Relaxed structures from a DFT study of CH3CHC adsorbed on Co(0001)

They can include metastable forms and reference structures, such as a clean host or a free molecule. Learned potentials proposed many of the starting structures, and made any amorphous part.

A slab (C3Co64H4, net moment 102.7 μB), relaxed in rev-vdW-DF2 with the first 32 atoms held:
71
Lattice="9.913 0 0 -4.9565 8.5849 0 0 0 22.5" pbc="T T F"
Co 0 1.431 6
Co 2.478 1.431 6
Co 4.957 1.431 6
Co 7.435 1.431 6
Co -1.239 3.577 6
Co 1.239 3.577 6
Co 3.717 3.577 6
Co 6.196 3.577 6
Co -2.478 5.723 6
Co 0 5.723 6
Co 2.478 5.723 6
Co 4.957 5.723 6
Co -3.717 7.87 6
Co -1.239 7.87 6
Co 1.239 7.87 6
Co 3.717 7.87 6
Co 1.239 0.715 8.001
Co 3.717 0.715 8.001
Co 6.196 0.715 8.001
Co 8.674 0.715 8.001
Co 0 2.862 8.001
Co 2.478 2.862 8.001
Co 4.957 2.862 8.001
Co 7.435 2.862 8.001
Co -1.239 5.008 8.001
Co 1.239 5.008 8.001
Co 3.717 5.008 8.001
Co 6.196 5.008 8.001
Co -2.478 7.154 8.001
Co 0 7.154 8.001
Co 2.478 7.154 8.001
Co 4.957 7.154 8.001
Co 0.013 1.429 10.04
Co 2.485 1.434 10.046
Co 4.957 1.428 10.037
Co 7.442 1.426 10.037
Co -1.234 3.574 10.039
Co 1.25 3.573 10.042
Co 3.719 3.571 10.043
Co 6.203 3.574 10.038
Co -2.472 5.717 10.043
Co 0.007 5.721 10.04
Co 2.484 5.723 10.039
Co 4.963 5.722 10.036
Co -3.702 7.864 10.033
Co -1.241 7.863 10.033
Co 1.243 7.868 10.037
Co 3.727 7.868 10.036
Co 1.222 0.688 12.039
Co 3.749 0.686 12.034
Co 6.193 0.713 11.977
Co 8.687 0.715 11.978
Co -0.017 2.869 11.967
Co 2.481 2.932 12.043
Co 4.982 2.866 11.97
Co 7.44 2.854 11.982
Co -1.231 5.008 11.983
Co 1.239 5.022 11.98
Co 3.727 5.024 11.972
Co 6.196 5.009 11.98
Co -2.474 7.128 11.983
Co 0.001 7.159 11.979
Co 2.483 7.161 11.977
Co 4.966 7.16 11.975
C 2.492 1.419 13.215
C 2.467 2.381 14.216
H 4.602 2.517 14.567
H 1.489 2.642 14.643
C 3.651 2.774 15.06
H 3.647 3.853 15.274
H 3.614 2.24 16.026

A slab (C3Co64H4, net moment 102.7 μB), relaxed in rev-vdW-DF2 with the first 32 atoms held:
71
Lattice="9.913 0 0 -4.9565 8.5849 0 0 0 22.5" pbc="T T F"
Co 0 1.431 6
Co 2.478 1.431 6
Co 4.957 1.431 6
Co 7.435 1.431 6
Co -1.239 3.577 6
Co 1.239 3.577 6
Co 3.717 3.577 6
Co 6.196 3.577 6
Co -2.478 5.723 6
Co 0 5.723 6
Co 2.478 5.723 6
Co 4.957 5.723 6
Co -3.717 7.87 6
Co -1.239 7.87 6
Co 1.239 7.87 6
Co 3.717 7.87 6
Co 1.239 0.715 8.001
Co 3.717 0.715 8.001
Co 6.196 0.715 8.001
Co 8.674 0.715 8.001
Co 0 2.862 8.001
Co 2.478 2.862 8.001
Co 4.957 2.862 8.001
Co 7.435 2.862 8.001
Co -1.239 5.008 8.001
Co 1.239 5.008 8.001
Co 3.717 5.008 8.001
Co 6.196 5.008 8.001
Co -2.478 7.154 8.001
Co 0 7.154 8.001
Co 2.478 7.154 8.001
Co 4.957 7.154 8.001
Co 0.004 1.428 10.036
Co 2.483 1.424 10.04
Co 4.962 1.432 10.043
Co 7.438 1.431 10.038
Co -1.234 3.582 10.034
Co 1.244 3.572 10.038
Co 3.727 3.57 10.043
Co 6.196 3.57 10.046
Co -2.466 5.712 10.032
Co 0.009 5.721 10.043
Co 2.484 5.72 10.04
Co 4.966 5.712 10.04
Co -3.711 7.861 10.037
Co -1.234 7.865 10.038
Co 1.246 7.864 10.037
Co 3.725 7.866 10.037
Co 1.236 0.708 11.978
Co 3.711 0.701 11.978
Co 6.204 0.69 11.967
Co 8.674 0.718 11.977
Co 4.899 2.821 12.044
Co 7.473 2.849 12.035
Co -0.003 2.858 11.978
Co 2.464 2.854 11.974
Co -1.214 5.017 11.983
Co 1.242 5 11.981
Co 3.704 5.021 11.97
Co 6.212 5.039 12.039
Co -2.478 7.144 11.976
Co 4.964 7.143 11.978
Co 0.001 7.153 11.981
Co 2.487 7.155 11.982
C 6.207 3.582 13.216
C 5.384 3.084 14.216
H 5.644 2.106 14.643
H 4.231 4.881 14.58
C 4.457 3.917 15.062
H 3.512 3.388 15.256
H 4.928 4.125 16.039

A slab (C3Co64H4, net moment 102.7 μB), relaxed in rev-vdW-DF2 with the first 32 atoms held:
71
Lattice="9.913 0 0 -4.9565 8.5849 0 0 0 22.5" pbc="T T F"
Co 0 1.431 6
Co 2.478 1.431 6
Co 4.957 1.431 6
Co 7.435 1.431 6
Co -1.239 3.577 6
Co 1.239 3.577 6
Co 3.717 3.577 6
Co 6.196 3.577 6
Co -2.478 5.723 6
Co 0 5.723 6
Co 2.478 5.723 6
Co 4.957 5.723 6
Co -3.717 7.87 6
Co -1.239 7.87 6
Co 1.239 7.87 6
Co 3.717 7.87 6
Co 1.239 0.715 8.001
Co 3.717 0.715 8.001
Co 6.196 0.715 8.001
Co 8.674 0.715 8.001
Co 0 2.862 8.001
Co 2.478 2.862 8.001
Co 4.957 2.862 8.001
Co 7.435 2.862 8.001
Co -1.239 5.008 8.001
Co 1.239 5.008 8.001
Co 3.717 5.008 8.001
Co 6.196 5.008 8.001
Co -2.478 7.154 8.001
Co 0 7.154 8.001
Co 2.478 7.154 8.001
Co 4.957 7.154 8.001
Co 0.006 1.425 10.032
Co 2.485 1.428 10.038
Co 4.964 1.427 10.032
Co 7.44 1.424 10.019
Co -1.232 3.573 10.044
Co 1.248 3.575 10.032
Co 3.722 3.576 10.033
Co 0.01 5.723 10.017
Co 2.484 5.722 10.041
Co 4.966 5.718 10.035
Co -3.713 7.867 10.033
Co -1.232 7.865 10.033
Co 1.244 7.867 10.043
Co 3.721 7.867 10.04
Co 6.208 3.58 10.059
Co -2.474 5.713 10.058
Co 1.243 0.714 11.973
Co 3.724 0.712 11.974
Co 6.204 0.726 11.974
Co 8.673 0.724 11.977
Co 0.021 2.849 11.976
Co 4.944 2.843 11.971
Co 2.482 2.859 11.974
Co 7.452 2.859 12.044
Co -1.222 4.995 12.041
Co 1.232 5.004 11.978
Co 3.706 5.005 11.975
Co -0.003 7.142 11.973
Co -2.467 7.172 11.974
Co 2.476 7.156 11.984
Co 4.951 7.165 11.969
Co 6.143 5.034 12.063
C -2.454 4.29 13.267
C 6.63 4.747 14.274
H -2.314 6.653 14.617
H 5.91 4.036 14.701
C -3.036 5.979 15.103
H 5.942 6.531 15.282
H -2.629 5.69 16.088

A slab (C3Co64H4, net moment 102.9 μB), relaxed in rev-vdW-DF2 with the first 32 atoms held:
71
Lattice="9.913 0 0 -4.9565 8.5849 0 0 0 22.5" pbc="T T F"
Co 0 1.431 6
Co 2.478 1.431 6
Co 4.957 1.431 6
Co 7.435 1.431 6
Co -1.239 3.577 6
Co 1.239 3.577 6
Co 3.717 3.577 6
Co 6.196 3.577 6
Co -2.478 5.723 6
Co 0 5.723 6
Co 2.478 5.723 6
Co 4.957 5.723 6
Co -3.717 7.87 6
Co -1.239 7.87 6
Co 1.239 7.87 6
Co 3.717 7.87 6
Co 1.239 0.715 8.001
Co 3.717 0.715 8.001
Co 6.196 0.715 8.001
Co 8.674 0.715 8.001
Co 0 2.862 8.001
Co 2.478 2.862 8.001
Co 4.957 2.862 8.001
Co 7.435 2.862 8.001
Co -1.239 5.008 8.001
Co 1.239 5.008 8.001
Co 3.717 5.008 8.001
Co 6.196 5.008 8.001
Co -2.478 7.154 8.001
Co 0 7.154 8.001
Co 2.478 7.154 8.001
Co 4.957 7.154 8.001
Co 0.008 1.426 10.039
Co 2.486 1.425 10.034
Co 4.964 1.431 10.033
Co 7.442 1.424 10.033
Co -1.232 3.574 10.034
Co 1.247 3.574 10.034
Co -2.467 5.719 10.02
Co 0.007 5.717 10.044
Co 2.481 5.719 10.021
Co 4.963 5.72 10.045
Co -3.708 7.866 10.033
Co -1.232 7.864 10.04
Co 1.245 7.862 10.04
Co 3.722 7.866 10.032
Co 3.732 3.576 10.061
Co 6.196 3.576 10.062
Co 1.244 0.712 11.976
Co 3.713 0.699 11.974
Co 6.208 0.696 11.969
Co 8.678 0.712 11.974
Co 0.005 2.86 11.976
Co 2.46 2.854 11.973
Co 7.46 2.854 11.975
Co -1.247 5.003 11.977
Co 1.256 5.002 11.977
Co 3.73 5.02 12.048
Co -2.481 7.14 11.976
Co 0.004 7.143 11.984
Co 2.49 7.141 11.977
Co 4.961 7.173 11.976
Co 4.954 2.788 12.061
Co 6.192 5.024 12.051
C 4.968 4.29 13.271
C 4.946 3.332 14.269
H 7.08 3.2 14.614
H 3.969 3.065 14.693
C 6.132 2.918 15.098
H 6.133 1.831 15.273
H 6.089 3.411 16.085
